Relaxed crystal structures

Pd3Al7 (Im-3m), relaxed in r2SCAN:
{"group": "Im-3m", "cell": {"a": 8.722}, "sites": [["Pd", "12e", 0.3434, 0, 0], ["Al", "12d", 0.25, 0, 0.5], ["Al", "16f", 0.1616, 0.1616, 0.1616]]}

Ni3Ga4Al3 (Im-3m), relaxed in r2SCAN:
{"group": "Im-3m", "cell": {"a": 8.312}, "sites": [["Ni", "12e", 0.3506, 0, 0], ["Al", "12d", 0.25, 0, 0.5], ["Ga", "16f", 0.1615, 0.1615, 0.1615]]}

Rh3Pb4Sn3 (Im-3m), relaxed in r2SCAN:
{"group": "Im-3m", "cell": {"a": 9.669}, "sites": [["Rh", "12e", 0.3544, 0, 0], ["Sn", "12d", 0.25, 0, 0.5], ["Pb", "16f", 0.1628, 0.1628, 0.1628]]}

Rh3Pb3Sn4 (Im-3m), relaxed in r2SCAN:
{"group": "Im-3m", "cell": {"a": 9.599}, "sites": [["Rh", "12e", 0.3316, 0, 0], ["Pb", "12d", 0.25, 0, 0.5], ["Sn", "16f", 0.1628, 0.1628, 0.1628]]}

Ir3Pb7 (Im-3m), relaxed in r2SCAN:
{"group": "Im-3m", "cell": {"a": 9.855}, "sites": [["Ir", "12e", 0.3413, 0, 0], ["Pb", "12d", 0.25, 0, 0.5], ["Pb", "16f", 0.1626, 0.1626, 0.1626]]}
